Relaxed structures: Ca3Hf on amorphous Al2O3

The learned potential PET-MAD made the oxide and the electrode by melting and quenching. DFT then relaxed the atoms toward forces of 0.1 eV/Å.

A periodic stack of oxide and electrode (Al58Ca24Hf8O87), relaxed in r2SCAN:
177
Lattice="10.5 0 0 0 10.5 0 0 0 26.6755" pbc="T T T"
O 8.738 2.53 0.008
O 0.627 6.808 0.184
Al 1.38 3.092 0.253
O 6.278 6.833 0.345
O 8.694 8.455 0.273
O 3.148 2.506 0.416
O 8.869 5.922 0.413
Al 8.358 10.267 0.443
Al 4.517 1.37 0.453
O 0.831 1.429 1.026
O 10.446 3.969 1.045
Al 4.992 5.886 1.112
Al 7.397 7.811 1.292
O 2.214 9.207 1.324
O 3.376 6.453 1.432
Al 10.319 5.715 1.535
O 6.974 9.49 1.622
O 9.015 0.715 1.811
Al 9.174 2.546 1.778
O 5.426 1.323 1.972
O 7.665 3.385 2.396
O 5.675 5.046 2.468
Al 0.174 0.715 2.642
O 1.047 6.144 2.777
O 7.239 7.002 2.855
Al 6.218 10.419 2.852
Al 7.537 5.133 3.002
Al 2.715 6.505 3.048
Al 1.785 9.289 2.956
Al 6.235 2.531 3.051
O 9.275 5.463 3.078
O 10.213 2.317 3.33
O 0.001 9.41 3.253
O 1.877 0.499 3.488
O 2.583 8.042 3.919
O 6.904 1.139 3.966
O 5.591 9.238 4.044
O 4.994 3.164 4.148
O 3.332 5.21 4.061
Al 5.14 4.991 4.191
Al 0.016 5.928 4.22
Al 6.628 7.749 4.335
O 6.967 4.743 4.673
Al 9.83 9.036 4.913
Al 10.388 2.819 5.021
O 5.362 6.657 5.035
O 0.679 4.507 5.1
Al 2.054 0.649 5.242
O 8.096 8.269 5.156
O 0.203 7.354 5.274
O 9.141 0.1 5.491
O 3.879 0.815 5.517
Al 7.692 1.132 5.584
O 8.72 2.729 5.642
Al 2.419 4.786 5.573
Al 4.923 9.849 5.627
Al 4.6 2.47 5.724
Al 2.087 8.048 5.699
O 1.298 9.634 5.833
O 1.041 1.874 5.971
Al 7.446 3.852 6.131
O 2.659 6.417 6.276
O 3.891 8.604 6.329
O 6.284 2.446 6.408
O 3.369 3.552 6.36
O 6.486 10.254 6.415
Al 4.399 6.904 6.552
Al 7.914 9.046 6.872
O 7.872 4.847 7.486
Ca 10.323 0.26 7.594
Ca 9.778 6.612 7.564
O 7.469 7.556 7.752
O 5.106 6.101 7.894
Ca 2.186 2.856 8.295
Al 6.831 6.033 8.437
Ca 6.132 1.039 8.489
Ca 8.718 3.591 9.347
Ca 7.927 8.581 9.791
Ca 2.415 9.163 9.9
Ca 4.407 5.735 10.042
Ca 0.923 5.508 11.2
Ca 4.136 2.183 11.493
Ca 7.659 5.726 12.084
Hf 10.098 8.598 12.119
Hf 1.122 0.58 12.163
Ca 8.186 0.906 12.17
Ca 5.283 9.085 12.488
Hf 2.151 8.605 13.275
Ca 3.469 5.442 14.039
Ca 10.487 3.17 14.28
Hf 7.97 8.201 14.328
Ca 6.384 3.204 14.515
Hf 0.073 6.946 14.497
Hf 10.362 9.857 14.718
Ca 3.204 0.952 14.918
Hf 8.383 5.512 15.596
Ca 7.063 0.188 16.492
Ca 5.756 6.93 16.79
Ca 2.214 8.332 16.791
Hf 9.201 7.926 16.945
Ca 0.839 5.072 17.321
Ca 0.408 1.136 17.656
Ca 4.352 3.591 17.652
Ca 7.922 3.3 18.317
O 4.669 5.792 18.674
O 1.899 6.859 18.715
O 9.597 7.727 19.094
O 5.807 3.572 19.311
Al 6.22 5.425 19.637
Al 3.39 6.469 19.632
O 6.593 7.238 19.717
O 7.954 4.991 19.857
Al 0.567 7.123 19.872
Al 6.932 0.484 20
Al 8.22 7.854 20.203
O 0.183 5.439 20.56
O 7.527 9.405 20.569
O 4.019 7.765 20.698
Al 5.709 8.512 20.762
O 5.213 10.257 20.88
Al 5.729 3.152 20.981
O 2.748 5.662 21.095
Al 9.025 5.222 21.172
O 7.082 1.988 21.28
O 1.129 8.023 21.264
O 5.777 4.893 21.459
O 8.962 7.037 21.677
Al 1.305 5.116 21.909
O 4.479 2.329 21.996
Al 2.726 7.329 22.051
Al 4.294 0.434 22.166
O 9.08 3.914 22.327
O 6.272 7.742 22.276
Al 8.118 2.493 22.628
O 2.56 0.848 22.658
O 1.301 3.525 22.693
Al 5.619 6.132 22.66
Al 2.789 2.622 22.763
Al 10.367 7.659 22.778
O 1.175 6.445 23.097
O 3.076 8.825 23.171
O 4.019 6.489 23.269
O 0.115 9.468 23.273
O 9.441 1.602 23.444
Al 1.798 9.994 23.544
O 5.09 0.526 23.768
Al 7.312 7.921 23.761
Al 10.453 3.157 23.915
O 7.635 9.707 23.897
Al 5.214 2.276 24.014
O 6.945 2.578 23.966
Al 9.245 10.395 24.033
O 6.726 6.135 24.06
O 3.695 3.206 24.174
O 9.143 7.514 24.307
Al 4.098 7.871 24.316
O 9.889 4.481 24.846
O 5.699 8.414 24.773
Al 6.051 10.121 24.992
O 0.916 2.336 25.28
O 1.864 10.214 25.326
Al 6.389 5.636 25.667
Al 7.173 2.429 25.828
O 3.107 7.727 25.757
O 9.642 10.493 25.759
O 5.315 2.432 25.895
Al 3.734 3.718 25.883
O 7.252 4.228 26.024
Al 9.591 7.231 26.012
O 7.068 0.591 26.097
Al 0.645 0.778 26.081
O 4.754 5.123 26.188
Al 9.025 4.276 26.287
O 2.217 4.634 26.275
O 4.452 10.286 26.37
Al 2.949 9.37 26.491
Al 2.301 6.368 26.596

A periodic stack of oxide and electrode (Al58Ca24Hf8O87), relaxed in r2SCAN:
177
Lattice="10.5 0 0 0 10.5 0 0 0 26.9338" pbc="T T T"
O 1.973 1.598 0.241
O 6.758 2.925 0.205
Al 7.976 1.696 0.471
O 6.554 7.822 0.747
Al 1.934 7.879 0.908
O 1.877 9.646 1.033
O 0.121 3.154 1.245
O 3.827 8.049 1.191
Al 0.065 9.707 1.163
O 4.717 3.737 1.297
Al 6.555 4.478 1.268
Al 1.125 4.637 1.428
O 1.949 6.317 1.69
O 0.036 8.057 1.708
Al 2.026 0.788 1.781
O 8.466 1.761 2.103
O 10.019 5.249 2.142
O 0.349 0.498 2.382
Al 9.294 3.569 2.369
O 6.009 5.79 2.478
Al 6.755 7.379 2.503
Al 3.748 3.281 2.721
O 7.601 4.056 2.657
Al 9.987 6.84 2.837
O 2.274 4.229 2.89
Al 4.001 8.361 2.939
O 3.176 1.546 2.966
Al 9.521 1.161 3.361
Al 2.255 5.933 3.368
O 8.314 7.227 3.405
O 5.721 8.593 3.36
O 3.673 6.817 3.898
O 9.804 2.864 3.95
Al 6.484 4.554 3.966
O 3.105 9.51 3.99
O 4.802 3.773 4.112
O 0.778 6.564 4.095
O 8.95 10.453 4.38
Al 3.327 0.864 4.729
Al 5.815 9.382 5.008
O 5.237 0.629 5.061
O 6.446 6.035 5.133
O 7.272 3.317 5.214
Al 8.096 6.931 5.249
Al 4.75 6.626 5.348
Al 9.056 3.606 5.385
O 2.638 2.599 5.49
O 9.148 5.389 5.456
O 7.287 8.673 5.67
Al 2.806 8.826 5.721
Al 3.994 3.708 5.758
Al 0.346 6.37 5.827
Al 8.919 9.473 5.767
Al 6.284 1.939 5.92
O 9.589 7.767 5.942
O 4.574 8.325 5.863
O 2.627 0.027 6.213
O 4.084 5.378 6.369
O 1.73 7.626 6.451
O 9.931 2.649 6.617
O 1.178 4.896 6.563
Al 1.216 3.099 6.685
O 5.151 2.943 6.809
O 7.313 1.043 6.971
O 9.634 10.282 7.128
Al 8.96 1.349 7.673
Ca 6.182 4.772 7.779
Al 2.698 0.542 7.986
O 1.87 2.204 8.087
Ca 2.594 6.139 8.08
Ca 0.239 8.753 8.216
Ca 6.264 10.208 8.582
Ca 3.757 2.673 9.892
Ca 0.498 1.787 10.015
Hf 3.414 9.736 10.433
Ca 9.369 6.151 10.765
Ca 5.59 7.082 11.111
Ca 7.073 3.027 11.223
Hf 1.035 8.807 11.597
Ca 8.438 10.004 11.622
Ca 2.452 5.524 12.035
Hf 5.225 0.327 12.535
Hf 2.396 0.935 12.707
Hf 3.301 8.757 13.329
Ca 10.057 3.162 13.438
Hf 4.48 2.983 13.65
Hf 6.871 1.694 14.489
Ca 7.087 5.112 14.635
Ca 0.137 6.818 14.714
Ca 0.033 10.327 14.662
Ca 6.79 8.87 14.858
Hf 4.138 0.5 15.224
Ca 3.785 6.385 15.784
Ca 1.907 3.023 16.043
Ca 8.298 1.077 17.579
Ca 5.364 3.083 17.596
Ca 1.8 9.14 17.789
Ca 9.411 4.817 18.058
Ca 5.847 8.766 18.554
Al 2.569 1.539 18.872
Ca 2.834 5.585 19.301
O 6.985 0.35 19.42
O 4.37 1.819 19.426
O 1.66 0.082 19.524
O 7.7 8.378 19.882
O 10.025 3.919 20.139
O 9.471 1.038 20.184
Al 8.662 2.729 20.194
Al 5.519 0.768 20.316
O 2.209 2.653 20.349
O 4.526 4.44 20.422
O 4.729 9.729 20.392
Al 8.277 10.025 20.41
Al 0.422 0.105 20.735
Al 3.955 2.829 20.943
O 5.414 7.213 21
Al 0.99 3.73 21.051
Al 7.264 7.249 21.08
O 9.847 9.271 21.233
O 1.979 5.149 21.436
Al 5.394 5.501 21.438
O 7.181 5.459 21.397
Al 4.453 8.599 21.636
O 5.328 1.815 21.765
O 8.113 2.85 22.069
O 7.752 10.386 22.086
O 1.063 0.378 22.432
O 7.844 7.731 22.647
O 0.51 3.176 22.692
O 3.553 3.206 22.699
Al 8.028 4.542 22.66
O 2.983 8.751 22.676
Al 3.006 4.867 22.84
Al 9.009 9.115 22.852
Al 7.74 1.364 23.025
O 4.648 5.609 23.076
O 5.356 8.953 23.148
O 9.426 5.264 23.424
Al 1.504 9.405 23.355
Al 0.411 1.626 23.499
Al 4.839 2.228 23.535
O 0.028 8.56 23.801
O 9.295 1.002 23.929
Al 6.764 8.306 23.941
Al 0.352 4.429 23.952
Al 3.94 9.525 24.134
O 3.94 0.833 24.152
O 6.412 1.444 24.224
O 7.131 4.708 24.214
O 1.927 5.239 24.2
O 8.066 9.339 24.512
Al 5.453 5.353 24.726
O 1.342 1.971 24.917
O 2.28 9.791 24.928
O 4.821 3.647 25.068
O 6.377 7.068 25.159
Al 8.618 5.027 25.268
O 10.027 3.931 25.454
Al 10.445 7.961 25.5
Al 8.874 0.102 25.55
Al 2.719 0.989 25.625
O 4.981 9.271 25.644
Al 5.786 0.416 25.657
O 9.134 6.787 25.695
Al 2.425 5.738 25.861
O 4.157 6.273 25.892
O 1.474 7.277 26.174
O 9.977 9.431 26.415
O 7.308 0.298 26.542
O 4.476 1.283 26.512
O 9.503 1.51 26.505
Al 0.511 2.638 26.506
Al 7.59 7.023 26.516
Al 5.022 2.925 26.684
Al 4.932 7.782 26.7
O 1.831 4.382 26.763
O 7.496 5.303 26.859

A periodic stack of oxide and electrode (Al58Ca24Hf8O87), relaxed in r2SCAN:
177
Lattice="10.5 0 0 0 10.5 0 0 0 27.2461" pbc="T T T"
O 8.504 8.585 0.189
O 6.328 0.206 0.409
O 0.826 1.141 0.526
O 5.923 7.603 0.606
O 8.481 2.151 0.726
Al 6.606 6.022 0.777
Al 9.593 7.367 0.891
Al 6.848 9.05 0.853
Al 2.509 1.376 1.211
Al 3.51 6.139 1.329
O 5.06 5.133 1.412
Al 10.012 1.848 1.541
Al 2.092 8.828 1.567
O 8.195 6.502 1.716
Al 7.283 1.124 1.867
O 0.592 7.819 1.854
O 3.148 2.784 2.032
O 6.1 2.355 2.237
Al 4.825 3.486 2.337
O 2.231 5.298 2.347
O 3.34 7.729 2.303
O 2.385 10.444 2.331
O 7.135 9.758 2.51
O 9.014 1.067 2.858
O 0.516 2.628 2.893
Al 1.187 6.536 3.054
Al 8.489 6.08 3.348
Al 2.256 3.559 3.437
O 10.207 5.766 3.523
O 4.115 4.145 3.856
O 8.164 4.44 3.946
Al 2.318 0.278 4.072
Al 10.168 1.508 4.114
Al 3.722 7.896 4.122
Al 7.067 9.005 4.09
O 8.22 7.558 4.32
O 5.587 8.039 4.309
O 1.859 7.404 4.42
O 2.549 1.962 4.505
O 0.628 0.079 4.726
Al 10.023 4.378 4.7
O 3.415 9.582 4.739
O 1.339 4.361 4.934
O 5.167 1.478 5.215
O 9.83 2.653 5.406
Al 4.423 4.937 5.36
O 3.951 6.659 5.527
O 7.301 10.095 5.531
Al 7.514 4.408 5.591
O 6.085 5.426 5.731
Al 3.715 2.074 5.848
Al 6.619 1.242 6.045
O 9.054 5.379 6.044
Al 8.789 7.164 5.995
Al 5.651 7.258 5.971
Al 1.501 7.317 6.162
O 10.287 8.056 6.231
O 7.195 2.896 6.332
Al 0.462 9.742 6.343
O 3.572 3.789 6.445
Al 3.63 9.705 6.536
Al 1.867 4.335 6.666
O 7.264 7.56 6.806
O 2.032 8.906 6.83
O 5.098 8.797 6.934
O 3.236 0.839 7.028
Al 9.97 2.301 7.231
O 1.769 5.989 7.251
Al 6.887 9.384 7.317
O 10.485 0.524 7.42
O 0.992 3.2 7.669
O 6.508 0.699 7.762
Ca 6.911 2.925 8.597
Ca 1.974 0.984 8.891
Ca 3.078 6.938 9.236
Ca 8.959 0.242 9.252
Ca 7.18 6.978 9.456
Ca 10.476 4.11 9.651
Ca 5.443 10.376 9.822
Ca 10.456 7.798 10.98
Ca 3.512 3.734 11.578
Hf 3.115 9.161 11.792
Hf 5.136 7.013 12.142
Ca 7.655 3.098 12.472
Ca 0.389 0.794 12.57
Hf 2.401 6.657 12.813
Ca 7.399 9.522 12.765
Hf 0.085 4.954 13.018
Hf 7.872 6.406 13.108
Ca 4.606 0.939 13.843
Hf 10.269 7.574 14.202
Ca 5.165 4.711 14.91
Ca 1.68 2.796 15.173
Ca 4.197 8.179 15.176
Hf 9.157 5.1 15.504
Hf 1.59 5.896 15.521
Ca 8.327 1.554 16.338
Ca 7.664 8.297 16.312
Ca 1.233 9.671 16.282
Ca 4.474 1.222 17.721
Ca 6.715 4.963 18.276
Ca 10.269 6.731 18.296
Ca 0.573 2.495 18.498
Ca 3.258 5.443 18.528
O 8.976 1.56 18.713
Al 8.525 10.259 19.095
O 6.557 3.24 19.814
Al 8.013 2.283 20.023
O 9.921 9.508 20.221
O 4.827 1.172 20.433
O 6.807 5.983 20.414
O 9.567 6.562 20.415
O 2.928 6.722 20.448
O 7.496 0.618 20.501
O 2.353 9.902 20.513
Al 3.003 1.162 20.59
O 3.792 4.156 20.574
O 5.096 8.751 20.658
O 0.624 1.719 20.755
Al 5.117 2.993 20.789
O 9.051 3.568 20.916
Al 8.389 5.327 20.905
Al 3.297 8.41 20.878
Al 0.679 10.452 20.96
Al 6.354 7.528 21.143
Al 5.984 10.362 21.095
Al 9.389 8.125 21.246
O 7.72 8.537 21.435
Al 2.804 5.285 21.517
Al 0.171 3.163 21.691
O 1.011 4.829 21.894
O 5.358 2.884 22.55
O 2.977 1.293 22.556
O 0.06 7.683 22.629
O 2.975 8.195 22.623
O 8.559 5.69 22.666
O 0.689 10.193 22.689
O 5.52 10.475 22.791
Al 10.366 5.938 22.898
O 5.9 7.262 22.877
O 3.727 5.485 23.083
O 0.388 2.576 23.327
Al 4.564 1.463 23.463
Al 4.192 7.185 23.474
Al 1.375 8.657 23.519
Al 1.53 0.983 23.591
Al 4.897 4.182 23.721
Al 7.221 6.327 23.768
O 6.202 5.08 24.34
Al 5.636 9.593 24.376
O 3.914 2.956 24.547
O 0.077 5.287 24.539
O 2.091 9.884 24.706
O 1.764 7.339 24.828
Al 0.322 3.41 24.923
O 4.435 8.245 24.902
O 4.879 0.546 25.04
O 8.37 6.928 25.029
O 7.184 9.335 24.98
O 1.379 1.691 25.31
Al 8.629 8.725 25.619
O 10.131 9.601 25.587
O 9.252 3.604 25.737
Al 2.807 2.714 25.848
Al 2.892 8.308 25.842
Al 9.07 5.463 25.859
O 1.735 4.133 25.954
Al 1.385 5.957 25.956
Al 1.026 10.477 26.159
O 6.28 2.64 26.261
Al 5.364 1.251 26.583
Al 7.791 3.227 26.729
O 10.312 6.267 26.917
O 3.584 1.64 27.049
O 7.626 5.021 26.96
O 2.796 6.662 27
O 2.19 9.344 27.141

A periodic stack of oxide and electrode (Al58Ca24Hf8O87), relaxed in r2SCAN:
177
Lattice="10.5 0 0 0 10.5 0 0 0 26.2057" pbc="T T T"
O 7.984 3.06 0.132
O 8.22 0.326 0.362
O 5.228 3.188 0.421
O 8.72 5.731 0.352
Al 7.365 6.894 0.486
Al 4.894 5.051 0.628
O 5.574 6.687 0.569
O 3.13 5.145 1.015
O 4.398 0.712 1.295
Al 6.732 3.112 1.346
O 3.614 8.501 1.317
Al 1.945 7.549 1.383
Al 2.803 10.14 1.413
Al 0.643 2.037 1.509
O 0.545 6.14 1.543
O 7.188 7.936 1.9
Al 5.276 7.987 1.936
O 6.282 4.686 1.99
O 1.288 9.142 1.96
Al 8.394 0.66 2.06
O 1.371 3.447 2.096
O 2.009 1.065 2.161
O 6.895 1.62 2.335
Al 2.086 5 2.543
O 9.76 1.719 2.618
Al 5.391 0.732 2.762
O 8.901 9.689 2.811
O 2.491 6.737 2.917
O 5.494 9.491 3.119
Al 2.732 2.371 3.203
Al 10.09 6.037 3.157
Al 8.321 7.994 3.274
Al 0.125 9.349 3.256
O 3.387 4.018 3.398
O 8.277 6.076 3.398
Al 6.523 5.568 3.518
O 5.156 6.915 3.483
O 10.096 7.727 3.667
O 4.354 1.652 3.832
O 0.731 5.103 4.104
Al 10.412 1.721 4.296
Al 3.491 7.051 4.294
O 1.601 2.168 4.566
O 0.169 10.479 4.619
O 5.948 4.606 4.821
Al 6.163 9.296 4.777
Al 4.269 4.312 4.888
O 7.655 8.345 4.902
O 6.494 0.532 4.951
O 2.61 8.331 5.22
O 3.219 5.653 5.388
Al 5.002 1.564 5.595
O 9.284 2.099 5.644
Al 1.481 5.069 5.72
O 3.88 3.031 6.06
O 5.17 8.726 6.086
O 3.586 0.607 6.181
Al 7.696 1.25 6.226
Al 2.281 2.03 6.24
Al 8.662 8.443 6.395
Al 3.575 9.387 6.355
Al 10.353 10.465 6.399
O 10.448 8.687 6.588
O 1.222 3.565 6.671
Al 1.519 7.887 6.671
O 8.561 10.239 6.668
O 6.246 2.001 6.853
O 1.111 6.258 6.917
O 1.085 0.966 7.103
Al 10.025 2.983 7.282
O 8.107 7.389 7.649
O 9.309 4.559 7.702
O 2.699 8.7 7.718
Ca 5.159 3.506 8.04
Ca 5.769 7.482 8
Al 8.098 5.643 8.43
Ca 0.961 5.188 8.957
Ca 1.246 1.316 9.409
Ca 8.85 8.42 9.693
Hf 8.831 3.248 9.822
Ca 3.101 8.638 9.921
Ca 6.167 0.618 10.241
Hf 6.155 5.151 10.426
Hf 4.381 3.181 11.716
Hf 8.598 5.655 11.721
Hf 6.027 7.736 11.745
Hf 3.642 5.911 11.81
Hf 7.296 2.969 12.161
Ca 9.448 0.491 12.29
Ca 0.929 3.676 12.307
Ca 0.796 7.705 12.508
Ca 3.052 0.191 13.069
Hf 6.064 5.203 13.327
Ca 8.066 8.006 14.332
Ca 6.37 0.894 14.714
Ca 4.209 7.514 14.855
Ca 8.971 3.673 14.997
Ca 3.483 3.62 15.124
Ca 0.239 10.345 15.839
Ca 0.65 6.439 15.983
Ca 3.96 10.082 17.305
Ca 6.477 3.405 17.841
Ca 7.2 7.119 17.829
O 10.245 6.385 18.046
Al 9.547 4.732 18.121
Ca 1.861 2.571 18.395
Al 10.254 8.144 18.415
Ca 3.292 6.119 18.556
O 7.851 5.086 18.82
Ca 7.66 10.445 18.922
O 3.006 0.558 19.216
O 8.645 8.397 19.209
O 0.287 1.074 19.336
O 10.345 3.79 19.714
O 7.993 2.124 19.816
O 0.942 8.668 19.821
Al 1.463 10.37 19.786
Al 4.729 0.896 19.851
Al 9.709 2.162 20.162
O 5.245 2.732 20.201
O 1.741 6.099 20.262
O 4.471 5.537 20.524
Al 7.811 5.609 20.491
O 2.458 3.473 20.555
O 6.728 7.115 20.558
Al 1.087 4.583 20.755
O 9.312 6.444 20.933
Al 6.883 2.839 20.979
Al 4.1 3.9 20.959
Al 1.712 7.612 21.05
Al 8.241 8.123 20.98
O 3.525 8.131 21.215
Al 5.066 6.993 21.268
O 7.923 9.834 21.285
O 7.267 4.395 21.553
O 1.774 10.424 21.582
O 4.38 0.624 21.743
O 9.7 1.397 21.854
Al 3.375 9.715 22.048
Al 8.133 0.595 22.427
O 6.769 1.751 22.377
O 0.409 4.781 22.368
Al 0.68 0.818 22.648
Al 9.911 6.438 22.649
O 4.696 3.564 22.683
O 0.893 7.622 22.699
O 8.388 7.601 22.763
Al 5.073 1.783 22.915
O 5.533 6.647 22.982
O 1.226 2.223 23.604
Al 5.291 4.979 23.689
O 3.188 9.093 23.713
Al 0.306 3.803 23.823
Al 7.169 6.98 23.822
O 0.757 10.26 24.081
O 8.233 0.387 24.181
Al 1.44 8.577 24.189
O 9.238 3.146 24.311
O 9.58 5.79 24.303
O 4.576 1.181 24.49
O 6.906 5.248 24.494
Al 4.163 9.918 24.949
O 4.171 4.905 25.021
Al 1.519 1.193 25.112
Al 8.391 4.509 25.182
O 1.027 4.656 25.267
O 7.669 7.941 25.274
Al 8.855 1.69 25.422
Al 7.422 9.74 25.374
O 5.713 9.559 25.525
Al 2.654 4.304 25.74
O 1.199 7.561 25.697
O 2.643 2.53 25.845
O 2.658 10.448 25.843
Al 0.015 6.104 25.922
O 0.083 1.573 26.126
Al 4.24 1.848 26.139

A periodic stack of oxide and electrode (Al58Ca24Hf8O87), relaxed in r2SCAN:
177
Lattice="10.5 0 0 0 10.5 0 0 0 25.9884" pbc="T T T"
O 7.508 8.612 0.062
O 9.945 10.333 0.091
Al 9.841 3.547 0.454
O 1.729 6.107 0.525
O 6.93 5.949 0.615
Al 0.1 6.543 0.756
O 4.329 1.797 1.133
O 1.119 3.377 1.136
O 8.975 2.132 1.222
O 3.93 4.713 1.244
O 2.552 9.713 1.3
O 6.599 0.312 1.403
Al 4.839 10.485 1.382
Al 7.179 1.986 1.464
O 6.351 3.58 1.475
O 9.769 5.116 1.468
Al 9.822 0.619 1.661
Al 7.196 9.144 1.746
O 5.415 8.713 1.779
Al 2.594 5.62 1.936
O 0.158 7.912 1.98
Al 4.686 3.305 2.1
O 0.796 1.171 2.373
Al 7.058 6.026 2.371
Al 1.78 8.51 2.395
O 2.981 7.253 2.612
O 7.817 7.644 2.64
O 8.737 9.991 2.653
Al 2.41 0.505 2.84
Al 1.243 2.969 2.877
O 4.188 0.124 3.046
Al 4.625 7.748 3.005
Al 9.546 4.795 3.229
O 5.517 6.248 3.217
O 7.321 1.973 3.305
O 7.813 4.716 3.292
Al 9.419 8.028 3.32
O 2.766 2.222 3.445
O 1.946 4.795 3.377
O 5.17 3.563 3.809
O 1.605 9.624 3.764
O 10.3 3.343 3.878
O 9.803 6.332 3.962
Al 7.958 0.544 4.09
Al 7.091 3.454 4.404
Al 5.106 5.14 4.575
O 4.547 8.524 4.578
Al 4.907 10.263 4.609
O 6.647 10.19 4.831
O 9.419 0.552 5.031
O 9.872 8.539 5.003
Al 2.188 5.198 5.15
Al 0.508 10.114 5.218
O 1.115 1.406 5.329
Al 2.735 2.072 5.266
O 3.777 6.047 5.283
Al 9.955 2.275 5.481
O 8.22 2.816 5.608
O 6.47 4.822 5.579
O 3.757 0.628 5.654
Al 9.981 6.797 5.652
O 2.652 3.682 5.924
Al 4.423 7.55 6.043
O 1.095 6.245 6.057
Ca 7.747 8.894 6.598
O 8.615 6.637 6.716
O 6.014 7.353 6.691
O 1.273 9.7 6.785
Al 6.939 5.817 7.043
O 3.573 8.495 7.209
Al 3.027 10.25 7.181
Ca 7.929 2.764 7.873
Ca 1.575 7.605 7.954
Ca 2.486 3.86 8.224
Ca 0.526 0.492 8.658
Ca 5.049 8.041 9.063
Ca 8.845 6.109 9.401
Ca 4.627 1.228 9.537
Hf 5.669 4.718 9.723
Ca 7.883 10.016 10.537
Ca 0.39 3.373 11.178
Hf 6.993 2.901 11.265
Ca 2.796 6.108 11.327
Ca 0.421 8.55 11.771
Hf 4.15 3.306 12
Hf 2.508 0.776 12.335
Ca 6.496 6.353 12.539
Hf 5.576 0.812 12.626
Hf 3.903 8.934 13.212
Ca 9.203 1.598 13.651
Hf 2.062 2.867 14.212
Ca 9.972 5.5 14.397
Ca 6.026 3.175 14.766
Hf 3.882 0.71 14.936
Ca 6.893 9.442 15.133
Ca 1.016 9.818 15.098
Ca 3.255 5.839 15.177
Ca 6.75 5.894 17.077
Ca 3.751 8.641 17.308
Ca 0.654 3.301 17.508
Ca 0.003 7.219 17.831
Ca 4.386 2.246 18.115
Al 3.422 5.332 18.385
O 2.761 3.642 18.817
Al 8.542 4.597 19.24
O 6.92 5.406 19.277
O 9.045 8.078 19.566
O 3.639 8.878 19.55
O 8.2 2.772 19.686
O 6.602 10.223 19.668
O 1.119 7.246 19.85
O 0.248 3.387 19.855
O 4.009 5.648 20.135
Al 7.611 8.819 20.133
O 0.242 0.798 20.23
Al 7.048 1.458 20.159
O 5.428 2.072 20.29
Al 1.943 3.29 20.315
Al 5.698 6.104 20.275
Al 5.04 9.525 20.333
O 6.007 7.906 20.525
Al 9.62 2.054 20.61
Al 2.491 8.034 20.602
O 9.414 5.548 20.658
Al 10.085 7.209 20.699
O 2.653 1.877 21.194
Al 1.439 0.554 21.404
O 8.263 0.892 21.352
O 1.761 4.593 21.534
O 1.735 9.323 21.53
Al 10.477 4.51 21.641
Al 4.393 1.992 21.741
O 4.61 10.486 21.763
O 7.814 8.766 21.906
Al 3.3 5.35 21.979
O 6.1 5.909 22.04
O 3.203 7.197 21.997
O 9.928 2.917 22.142
O 4.421 3.833 22.143
O 10.396 7.512 22.458
Al 6.559 7.608 22.5
Al 8.349 10.286 22.735
Al 5.912 4.374 22.925
O 7.287 3.281 23.039
Al 0.826 9.037 23.046
O 0.814 0.419 23.081
O 9.78 5.052 23.283
O 5.19 8.412 23.372
O 5.004 1.659 23.511
Al 5.135 10.223 23.464
Al 9.12 3.374 23.681
Al 9.344 6.67 23.696
O 6.86 10.497 23.671
O 3.221 5.67 23.811
Al 3.625 7.444 23.797
O 9.552 9.427 23.781
Al 7.015 1.749 23.943
O 7.55 7.016 23.938
O 8.814 1.47 24.003
O 2.253 8.719 24.293
Al 10.474 0.971 24.561
O 5.628 4.619 24.674
O 0.172 2.858 24.89
O 3.37 3.275 25.13
Al 4.621 1.966 25.297
O 8.499 4.008 25.346
Al 3.987 5.119 25.315
O 9.859 7.286 25.33
O 4.354 10.481 25.323
O 1.722 0.977 25.395
O 4.654 6.959 25.366
Al 6.45 7.213 25.433
Al 9.111 8.927 25.398
O 6.451 2.204 25.547
Al 2.61 9.983 25.517
Al 1.807 2.72 25.631
Al 6.849 4.246 25.888
